Relaxed surfaces of HfPb2O6 (Pbcn)

Miller indices refer to the conventional cell with roughly a = 15.0 Å, b = 5.9 Å, c = 5.4 Å. A slab's termination, or an adsorbate's site, needn't be the most stable one. Unless it was free, the lattice is the bulk crystal's, which may come from another functional.

A (310) slab (12 Hf, 72 O and 24 Pb atoms), relaxed in r2SCAN:
108
Lattice="5.3922 0 0 0 23.1604 0 0 0 25.2363" pbc="T T F"
O 0.285 2.098 7.546
O 2.367 6.028 7.527
O 2.411 13.679 7.546
O 0.329 17.609 7.527
O 0.287 9.811 7.673
O 2.409 21.391 7.673
O 3.014 3.024 8.176
O 5.074 14.604 8.176
Pb 4.088 1.074 8.305
Pb 3.939 4.962 8.281
O 4.941 6.981 8.288
O 3.089 10.695 8.283
Pb 4.001 12.654 8.305
Pb 4.15 16.542 8.281
O 3.147 18.561 8.288
O 4.999 22.275 8.283
Hf 4.159 8.851 8.391
Hf 3.929 20.431 8.391
O 2.264 0.583 9.214
O 2.289 8.439 9.245
O 0.432 12.164 9.214
O 0.407 20.019 9.245
O 0.34 4.531 9.253
Hf 1.338 10.299 9.3
O 2.357 16.111 9.253
Hf 1.358 21.879 9.3
Pb 1.306 2.612 9.413
Pb 1.352 6.529 9.393
Pb 1.39 14.192 9.413
Pb 1.344 18.109 9.393
O 4.989 9.329 10.117
O 3.099 20.909 10.117
O 4.939 1.61 10.225
O 2.999 5.342 10.188
O 3.149 13.19 10.225
O 5.089 16.922 10.188
O 0.328 6.711 11.288
O 2.17 10.489 11.26
O 2.368 18.291 11.288
O 0.526 22.069 11.26
O 2.285 2.725 11.358
O 0.411 14.306 11.358
Hf 4.04 1.825 12.036
Pb 4.008 5.614 12.04
Pb 3.959 9.518 12.01
Hf 4.048 13.405 12.036
Pb 4.081 17.194 12.04
Pb 4.129 21.098 12.01
O 3.021 7.609 12.063
O 4.862 11.543 12.139
O 5.068 19.189 12.063
O 3.226 23.123 12.139
O 5.002 3.727 12.158
O 3.086 15.308 12.158
O 0.39 1.405 13.078
O 2.166 5.17 13.097
O 2.306 12.986 13.078
O 0.53 16.75 13.097
Hf 1.352 3.308 13.2
Pb 1.263 7.195 13.227
O 0.325 9.104 13.173
Pb 1.312 11.099 13.196
Hf 1.344 14.888 13.2
Pb 1.433 18.776 13.227
O 2.372 20.684 13.173
Pb 1.385 22.68 13.196
O 3.108 2.407 13.879
O 3.024 10.002 13.948
O 4.981 13.988 13.879
O 5.064 21.582 13.948
O 4.866 6.224 13.976
O 3.222 17.804 13.976
O 0.453 3.523 15.011
O 0.303 11.371 15.048
O 2.243 15.103 15.011
O 2.393 22.952 15.048
O 2.293 7.384 15.12
O 0.403 18.965 15.12
Pb 4.086 2.521 15.823
Pb 4.048 10.184 15.843
Pb 4.002 14.101 15.823
Pb 4.041 21.765 15.843
Hf 4.034 6.414 15.936
Hf 4.054 17.994 15.936
O 5.053 0.602 15.983
O 3.129 4.549 16.022
O 4.986 8.274 15.991
O 3.036 12.182 15.983
O 4.96 16.13 16.022
O 3.103 19.855 15.991
Hf 1.463 7.862 16.845
Hf 1.233 19.442 16.845
Pb 1.304 4.059 16.931
O 2.245 9.732 16.948
Pb 1.392 15.639 16.931
O 0.451 21.313 16.948
Pb 1.453 0.171 16.955
O 0.393 6.018 16.953
Pb 1.243 11.751 16.955
O 2.303 17.598 16.953
O 2.378 2.109 17.06
O 0.318 13.689 17.06
O 2.984 6.902 17.564
O 5.105 18.483 17.564
O 5.107 3.034 17.69
O 5.063 10.685 17.709
O 2.981 14.615 17.69
O 3.025 22.265 17.709

A (310) slab (12 Hf, 72 O and 24 Pb atoms), relaxed in r2SCAN with the first 44 atoms held:
108
Lattice="5.3922 0 0 0 23.1604 0 0 0 27.5966" pbc="T T F"
O 4.897 6.191 11.305
O 3.034 9.913 11.251
O 3.192 17.771 11.305
O 5.054 21.493 11.251
O 0.496 3.449 12.486
O 0.338 11.307 12.54
O 2.2 15.029 12.486
O 2.358 22.888 12.54
O 2.304 7.297 12.588
O 0.392 18.877 12.588
Pb 4.063 2.42 13.103
Pb 4.026 10.115 13.133
Pb 4.026 14 13.103
Pb 4.063 21.695 13.133
O 5.054 0.531 13.219
Hf 4.044 6.311 13.155
O 3.034 12.111 13.219
Hf 4.044 17.892 13.155
O 3.192 4.468 13.346
O 4.897 16.048 13.346
O 5 8.229 13.375
O 3.088 19.809 13.375
O 0.392 5.918 14.221
O 2.304 17.498 14.221
O 2.2 9.679 14.251
O 0.496 21.259 14.251
O 2.358 2.036 14.378
Hf 1.348 7.835 14.442
O 0.338 13.616 14.378
Hf 1.348 19.415 14.442
Pb 1.367 0.146 14.494
Pb 1.367 4.032 14.464
Pb 1.329 11.727 14.494
Pb 1.329 15.612 14.464
O 3.088 6.85 15.008
O 5 18.43 15.008
O 5.054 2.839 15.056
O 4.897 10.698 15.111
O 3.034 14.42 15.056
O 3.192 22.278 15.111
O 2.358 4.234 16.346
O 0.496 7.956 16.291
O 0.338 15.814 16.346
O 2.2 19.536 16.291
O 0.273 6.736 8.691
O 2.394 10.667 8.677
O 2.423 18.316 8.691
O 0.302 22.247 8.677
O 2.341 2.835 8.846
O 0.355 14.416 8.846
O 2.985 7.627 9.308
O 5.103 19.208 9.308
O 4.951 3.711 9.445
Pb 4.058 5.686 9.396
Pb 3.969 9.555 9.363
O 4.994 11.575 9.432
O 3.138 15.291 9.445
Pb 4.03 17.266 9.396
Pb 4.119 21.136 9.363
O 3.094 23.156 9.432
Hf 3.878 1.866 9.512
Hf 4.211 13.447 9.512
O 0.342 1.46 10.426
O 2.244 5.18 10.375
O 0.333 9.135 10.443
O 2.355 13.04 10.426
O 0.452 16.761 10.375
O 2.363 20.715 10.443
Hf 1.298 3.326 10.499
Hf 1.398 14.907 10.499
Pb 1.306 7.213 10.603
Pb 1.373 11.141 10.601
Pb 1.391 18.793 10.603
Pb 1.323 22.721 10.601
O 3.03 2.301 11.246
O 5.058 13.881 11.246
O 0.334 0.266 16.35
O 2.362 11.846 16.35
Pb 4.019 3.006 16.996
Pb 4.087 6.934 16.994
Pb 4.069 14.586 16.996
Pb 4.002 18.514 16.994
Hf 4.094 10.82 17.098
Hf 3.994 22.4 17.098
O 3.038 1.106 17.171
O 5.059 5.012 17.153
O 3.148 8.966 17.221
O 5.051 12.687 17.171
O 3.029 16.592 17.153
O 4.94 20.547 17.221
Hf 1.182 0.7 18.085
Hf 1.515 12.28 18.085
O 0.398 2.571 18.164
Pb 1.423 4.591 18.234
Pb 1.334 8.46 18.2
O 0.441 10.436 18.152
O 2.298 14.151 18.164
Pb 1.273 16.172 18.234
Pb 1.362 20.041 18.2
O 2.255 22.016 18.152
O 2.407 6.519 18.289
O 0.289 18.099 18.289
O 3.051 11.311 18.75
O 5.038 22.891 18.75
O 2.998 3.48 18.919
O 5.119 7.411 18.906
O 5.09 15.06 18.919
O 2.969 18.991 18.906

A (311) slab (16 Hf, 96 O and 32 Pb atoms), relaxed in r2SCAN:
144
Lattice="7.9919 0 0 2.9227 19.1263 0 0 0 27.0441" pbc="T T F"
O 6.801 4.939 7.618
O 2.421 11.356 7.576
O 6.005 17.831 7.757
O 4.359 1.244 7.896
O 3.785 14.136 7.863
O 3.543 4.425 7.967
O 7.9 7.748 8.027
O 7.194 10.658 8.077
O 2.989 17.095 8.079
O 8.509 13.831 8.415
O 4.863 7.475 8.549
O 1.257 0.976 8.598
Pb 2.923 2.541 8.627
Pb 4.091 12.16 8.611
Pb 10.181 15.261 8.626
Pb 8.412 5.82 8.656
Hf 6.47 8.929 8.671
O 8.238 16.508 8.746
Hf 7.601 18.561 8.673
O 4.553 9.991 8.805
O 0.998 3.677 8.858
Pb 5.185 5.317 8.928
Pb 8.81 11.669 8.89
Hf 4.473 18.03 8.959
Pb 6.779 14.991 9.142
Pb 7.493 2.17 9.186
Hf 3.172 8.534 9.255
O 5.927 13.015 9.447
O 6.498 0.266 9.535
O 2.201 6.701 9.543
O 5.731 3.214 9.722
O 1.594 9.666 9.795
O 5.113 16.114 9.839
O 2.611 12.51 10.123
O 6.337 18.697 10.166
O 6.973 5.892 10.271
O 6.731 8.966 10.636
O 3.119 2.495 10.772
O 2.388 15.394 10.774
O 4.235 5.206 10.982
O 8.066 11.64 10.986
O 3.691 17.942 10.977
O 3.673 8.216 11.135
O 7.424 14.684 11.191
O 7.965 1.957 11.278
O 4.886 11.268 11.604
Hf 2.718 6.366 11.654
Pb 8.616 9.595 11.705
Pb 6.439 12.789 11.695
Hf 4.207 16.011 11.713
Pb 10.054 19.1 11.689
Pb 4.961 3.236 11.754
O 1.27 4.925 11.794
O 8.535 17.537 11.834
O 8.91 7.485 12.031
O 4.618 14.014 12.003
O 5.326 1.162 12.225
Hf 7.433 6.026 12.208
Pb 5.275 9.265 12.211
Pb 3.062 12.469 12.168
Hf 8.951 15.569 12.237
Pb 6.709 18.751 12.242
Pb 1.631 2.866 12.27
O 2.298 10.486 12.67
O 6.543 4.225 12.772
O 5.729 16.868 12.782
O 2.115 0.783 12.884
O 5.909 7.221 12.855
O 9.438 13.614 12.951
O 7.104 9.979 13.209
O 2.77 16.17 13.216
O 3.465 3.438 13.385
O 3.096 6.499 13.659
O 6.714 12.894 13.828
O 10.372 19.085 13.835
O 8.037 15.45 14.093
O 0.652 2.717 14.19
O 4.445 9.155 14.16
O 8.009 5.712 14.272
O 3.754 12.196 14.262
O 7.185 18.578 14.374
Pb 1.286 0.673 14.833
Hf 7.12 3.912 14.836
Pb 4.93 7.071 14.774
O 9.227 8.776 14.819
Pb 2.774 10.313 14.802
Hf 8.525 13.495 14.807
Pb 6.421 16.596 14.876
O 5.643 2.453 15.013
O 4.866 15.05 15.041
O 8.941 11.527 15.21
Pb 5.937 0.343 15.339
O 5.29 5.013 15.251
Pb 1.6 6.702 15.29
Hf 5.277 13.053 15.331
Pb 3.044 16.275 15.349
Hf 3.842 3.572 15.39
Pb 7.421 9.964 15.355
O 4.597 17.796 15.44
O 6.587 7.98 15.766
O 2.888 1.722 15.909
O 10.051 14.38 15.853
O 2.326 4.731 16.062
O 5.792 11.122 16.067
O 9.41 17.424 16.058
O 3.442 7.443 16.272
O 7.095 13.67 16.27
O 7.821 0.972 16.408
O 7.579 4.046 16.773
O 3.147 10.367 16.878
O 6.873 16.555 16.921
O 4.967 0.272 17.25
O 4.371 12.95 17.205
O 8.822 6.723 17.322
O 4.36 3.236 17.502
O 8.055 9.671 17.51
O 3.556 16.049 17.597
Hf 3.389 1.404 17.789
Pb 7.059 7.768 17.858
Pb 2.705 14.073 17.902
Pb 1.375 4.621 18.116
Hf 5.011 11.034 18.085
O 5.563 6.261 18.186
Pb 8.666 17.395 18.154
O 4.93 19.073 18.239
O 9.237 12.556 18.298
Hf 8.083 1.009 18.374
Pb 6.141 4.118 18.388
Pb 3.638 7.397 18.417
O 5.304 8.962 18.446
Hf 1.882 10.503 18.371
Pb 7.294 13.803 18.418
Pb 5.393 16.904 18.433
O 1.698 2.463 18.495
O 8.967 15.233 18.629
O 6.653 2.19 19.017
O 6.495 11.969 18.965
O 10.281 18.406 18.968
O 3.018 5.512 19.077
O 2.202 8.694 19.148
O 5.699 14.928 19.182
O 3.478 11.233 19.288
O 7.752 4.999 19.426
O 7.063 17.708 19.468

A (110) slab (8 Hf, 48 O and 16 Pb atoms), relaxed in r2SCAN:
72
Lattice="5.3922 0 0 0 16.0641 0 0 0 25.8259" pbc="T T F"
O 4.967 6.118 7.565
O 3.121 14.15 7.565
O 2.087 1.492 7.672
O 0.609 9.524 7.672
Pb 0.822 7.611 8.157
Pb 1.874 15.643 8.157
O 2.951 3.945 8.486
O 5.137 11.977 8.486
O 5.152 1.525 9.234
Hf 3.994 5.399 9.187
O 2.936 9.558 9.234
Hf 4.095 13.431 9.187
Pb 1.38 2.848 9.252
O 2.36 6.691 9.262
Pb 1.316 10.88 9.252
O 0.336 14.723 9.262
O 0.377 4.649 10.013
O 2.319 12.681 10.013
O 5.14 7.242 10.159
O 2.948 15.274 10.159
Pb 4.166 0.877 10.963
O 2.405 2.118 10.992
Pb 3.922 8.909 10.963
O 0.291 10.15 10.992
Hf 1.388 6.169 11.141
Hf 1.308 14.201 11.141
O 3.17 5.169 11.176
O 4.918 13.201 11.176
O 2.175 7.932 11.824
O 0.521 15.964 11.824
O 5.107 2.564 12.089
O 2.982 10.596 12.089
O 0.549 5.49 12.843
O 2.148 13.523 12.843
Pb 1.441 1.59 12.932
Pb 4.137 4.276 12.894
Pb 1.255 9.622 12.932
Pb 3.951 12.308 12.894
O 3.245 0.376 12.983
O 4.844 8.408 12.983
O 2.411 3.302 13.737
O 0.285 11.334 13.737
O 3.217 5.966 14.002
O 4.871 13.998 14.002
O 0.474 0.697 14.65
Hf 4.004 7.729 14.685
O 2.222 8.729 14.65
Hf 4.084 15.761 14.685
O 5.101 3.748 14.834
O 2.987 11.78 14.834
Pb 1.47 4.989 14.862
Pb 1.226 13.021 14.862
O 0.252 6.657 15.667
O 2.444 14.689 15.667
O 3.073 1.217 15.812
O 5.015 9.249 15.812
Hf 1.297 0.467 16.639
Pb 4.076 3.018 16.574
O 2.456 4.341 16.592
O 3.032 7.207 16.564
Hf 1.399 8.499 16.639
Pb 4.012 11.05 16.574
O 0.24 12.373 16.592
O 5.056 15.239 16.564
O 0.255 1.921 17.34
O 2.441 9.953 17.34
Pb 4.57 6.287 17.669
Pb 3.519 14.319 17.669
O 4.783 4.374 18.154
O 3.305 12.406 18.154
O 0.425 7.78 18.261
O 2.271 15.812 18.261

A (010) slab (8 Hf, 48 O and 16 Pb atoms), relaxed in r2SCAN:
72
Lattice="5.3922 0 0 0 14.9419 0 0 0 25.7454" pbc="T T F"
O 5.261 3.765 7.459
O 2.827 11.177 7.459
O 2.816 6.297 7.618
O 5.272 8.645 7.618
O 2.941 1.266 7.677
O 5.147 13.675 7.677
Pb 1.349 2.499 8.17
Pb 1.347 12.442 8.17
Hf 1.348 7.471 8.293
Pb 4.041 5.01 8.788
Pb 4.047 9.932 8.788
Hf 4.044 0 8.851
O 0.328 1.093 9.359
O 0.375 6.19 9.392
O 2.321 8.752 9.392
O 2.368 13.849 9.359
O 2.415 3.778 9.451
O 0.281 11.164 9.451
O 5.082 3.78 10.426
O 3.006 11.162 10.426
O 3.095 1.059 10.526
O 4.993 13.882 10.526
O 3.136 6.141 10.585
O 4.952 8.801 10.585
Hf 1.348 0 10.923
Pb 1.37 4.973 11.059
Pb 1.326 9.969 11.059
Pb 4.096 2.447 11.786
Hf 4.044 7.471 11.838
Pb 3.992 12.495 11.786
O 0.537 1.335 12.214
O 2.159 13.607 12.214
O 0.377 6.397 12.294
O 2.319 8.545 12.294
O 2.411 3.681 12.386
O 0.285 11.261 12.386
O 5.108 3.681 13.359
O 2.981 11.261 13.359
O 3.233 1.335 13.531
O 3.073 6.397 13.451
O 5.015 8.545 13.451
O 4.855 13.607 13.531
Hf 1.348 7.471 13.907
Pb 1.4 2.447 13.96
Pb 1.296 12.495 13.96
Pb 4.066 4.973 14.687
Pb 4.022 9.969 14.687
Hf 4.044 0 14.823
O 0.399 1.059 15.219
O 0.44 6.141 15.161
O 2.256 8.801 15.161
O 2.297 13.882 15.219
O 2.386 3.78 15.32
O 0.31 11.162 15.32
O 5.111 3.778 16.294
O 2.977 11.164 16.294
O 3.024 1.093 16.386
O 3.071 6.19 16.354
O 5.017 8.752 16.354
O 5.064 13.849 16.386
Hf 1.348 0 16.895
Pb 1.345 5.01 16.958
Pb 1.351 9.932 16.958
Hf 4.044 7.471 17.453
Pb 4.045 2.499 17.576
Pb 4.043 12.442 17.576
O 0.245 1.266 18.068
O 0.12 6.297 18.128
O 2.576 8.645 18.128
O 2.451 13.675 18.068
O 2.565 3.765 18.287
O 0.131 11.177 18.287

A (101) slab (12 Hf, 72 O and 24 Pb atoms), relaxed in r2SCAN:
108
Lattice="5.8986 0 0 0 15.8851 0 0 0 30.2422" pbc="T T F"
O 0.568 2.509 7.454
O 1.415 3.509 7.512
O 3.75 1.412 7.578
Pb 1.321 7.734 7.922
Pb 1.939 0.366 7.958
O 2.653 11.493 8.266
O 5.502 11.678 8.419
O 2.597 14.274 8.519
O 5.214 8.603 8.916
Hf 4.819 2.169 9.016
O 0.271 5.996 8.962
O 3.054 6.216 8.983
Hf 4.13 10.376 9.019
O 2.463 9.008 9.366
Pb 1.217 12.452 9.45
Pb 1.768 4.66 9.667
O 5.339 0.525 9.991
O 3.61 3.36 10.019
O 2.437 0.625 10.123
O 0.567 2.913 10.112
Pb 4.661 6.962 10.237
Pb 3.821 14.813 10.4
O 5.365 13.409 10.74
O 3.672 10.684 10.912
O 0.713 10.874 10.968
O 2.333 13.37 11.067
Hf 1.946 9.282 11.288
Hf 1.025 1.355 11.407
O 0.645 7.759 11.522
O 5.299 5.318 11.59
O 2.347 5.144 11.677
O 3.561 7.968 11.832
Pb 4.004 3.762 12.195
Pb 4.987 11.736 12.168
O 5.238 2.025 12.545
O 2.28 2.356 12.602
O 3.617 15.346 12.557
O 0.617 15.641 12.615
Pb 0.988 6.174 12.951
Pb 1.94 14.019 13.093
O 2.324 9.728 13.314
O 5.236 9.976 13.516
O 3.554 12.555 13.535
O 0.558 12.481 13.574
Hf 4.871 0.427 13.845
Hf 3.919 8.436 13.825
O 0.466 4.379 14.121
O 3.461 4.277 14.21
O 5.212 6.891 14.176
O 2.315 7.086 14.383
Pb 1.834 2.836 14.683
Pb 1.043 10.665 14.718
O 0.591 1.14 15.1
O 3.575 1.414 15.071
O 5.307 14.745 15.142
O 2.324 14.471 15.172
Pb 4.856 5.22 15.524
Pb 4.065 13.049 15.56
O 3.584 8.799 15.859
O 2.438 11.608 16.032
O 0.687 8.994 16.066
O 5.433 11.506 16.121
Hf 1.98 7.449 16.417
Hf 1.027 15.458 16.397
O 2.345 3.33 16.707
O 5.34 3.404 16.668
O 0.662 5.909 16.726
O 3.575 6.157 16.928
Pb 3.959 1.866 17.149
Pb 4.911 9.711 17.291
O 5.282 0.244 17.627
O 3.619 13.529 17.64
O 2.282 0.539 17.685
O 0.661 13.86 17.698
Pb 1.895 12.123 18.047
Pb 0.912 4.149 18.074
O 2.338 7.917 18.41
O 3.551 10.741 18.565
O 5.254 8.126 18.72
O 0.599 10.567 18.652
Hf 4.874 14.53 18.836
Hf 3.952 6.603 18.954
O 3.566 2.515 19.175
O 5.185 5.012 19.274
O 2.227 5.201 19.33
O 0.534 2.476 19.502
Pb 2.078 1.072 19.842
Pb 1.237 8.923 20.005
O 5.332 12.973 20.13
O 3.462 15.26 20.12
O 2.289 12.525 20.223
O 0.56 15.36 20.251
Pb 4.131 11.225 20.575
Pb 4.681 3.433 20.792
O 3.436 6.877 20.876
Hf 1.769 5.509 21.223
Hf 1.08 13.716 21.226
O 0.684 7.282 21.327
O 2.845 9.669 21.26
O 5.628 9.889 21.28
O 3.301 1.611 21.723
O 0.396 4.207 21.823
O 3.246 4.392 21.977
Pb 4.578 8.151 22.321
Pb 3.959 15.519 22.284
O 4.484 12.376 22.73
O 2.148 14.473 22.665
O 5.331 13.376 22.788

A (210) slab (12 Hf, 72 O and 24 Pb atoms), relaxed in r2SCAN:
108
Lattice="5.3922 0 0 0 19.0378 0 0 0 28.8557" pbc="T T F"
O 2.136 18.177 7.408
O 3.046 1.737 7.52
O 2.429 4.629 7.577
Hf 3.882 3.414 8.045
O 0.254 8.385 8.338
O 3.013 15.053 8.285
O 4.995 5.275 8.384
Pb 1.427 0.883 8.503
Pb 1.639 16.591 8.525
O 0.417 2.794 8.608
Pb 4.078 7.16 8.814
O 5.316 18.478 9.005
O 2.985 9.132 9.062
Hf 1.341 4.639 9.233
O 2.635 12.465 9.254
O 2.242 6.497 9.61
Pb 4.004 10.93 9.564
O 3.074 3.511 9.848
O 0.234 15.714 9.793
O 5.099 12.88 9.874
Hf 3.872 14.505 9.97
Pb 1.311 8.415 10.268
O 2.395 0.637 10.413
O 0.405 10.347 10.494
O 2.837 16.664 10.488
O 4.913 7.289 10.808
Pb 4.124 18.475 10.772
Pb 1.377 12.278 11.06
O 0.521 4.38 11.197
O 2.286 14.207 11.248
O 5.093 1.394 11.314
O 3.015 10.89 11.487
Pb 4.128 3.263 11.712
Hf 1.209 15.933 11.745
O 0.46 17.812 11.899
O 4.856 14.906 12.009
O 2.293 8.124 12.177
O 3.23 5.219 12.342
Pb 1.413 0.725 12.433
Hf 4.04 7.065 12.624
O 2.369 2.608 12.756
O 0.316 12.076 12.909
O 3.217 18.64 12.858
O 5.014 8.901 13.173
Pb 1.386 4.558 13.256
Pb 4.01 10.768 13.333
O 0.411 6.453 13.543
O 2.158 15.752 13.524
O 5.081 3.302 13.694
O 3.004 12.723 13.743
Pb 3.985 14.602 13.926
Hf 1.358 8.286 14.14
O 0.41 0.446 14.336
O 2.172 10.151 14.34
O 3.106 7.245 14.52
O 4.868 16.578 14.516
Hf 4.054 18.443 14.715
Pb 1.289 12.127 14.929
O 0.308 14.006 15.113
O 2.385 4.389 15.162
O 3.107 1.239 15.313
O 4.854 10.977 15.332
Pb 1.314 15.961 15.522
Pb 4.082 3.133 15.599
O 2.318 17.828 15.683
O 3.012 14.653 15.947
O 0.521 8.089 15.998
O 5.065 5.083 16.1
Hf 1.344 0.626 16.231
Pb 4.109 6.966 16.423
O 0.534 2.472 16.514
O 4.989 18.605 16.679
O 2.16 11.823 16.847
O 3.156 8.917 16.956
Pb 1.432 4.429 17.144
Hf 3.905 10.796 17.11
O 0.319 15.839 17.369
O 2.397 6.298 17.542
O 4.982 12.522 17.608
O 3.217 3.311 17.659
Pb 4.073 14.451 17.796
O 2.216 0.403 18.048
Pb 1.428 8.254 18.083
O 5.091 7.054 18.442
O 0.141 10.065 18.367
O 3.101 16.382 18.362
Pb 4.007 18.314 18.588
Hf 1.176 12.224 18.885
O 0.378 4.18 19.007
O 2.403 13.849 18.982
O 2.93 11.015 19.063
O 4.938 1.194 19.246
Pb 1.308 15.799 19.292
Hf 4.037 3.052 19.622
O 5.331 14.264 19.602
O 0.289 17.597 19.794
O 2.62 8.251 19.851
Pb 1.382 0.532 20.042
O 3.113 4.897 20.248
Pb 4.335 10.138 20.33
Pb 4.123 6.808 20.353
O 2.299 2.416 20.472
O 2.951 18.344 20.518
O 0.316 11.676 20.57
Hf 1.185 4.278 20.811
O 5.125 3.062 21.279
O 0.35 5.955 21.336
O 4.832 8.552 21.448
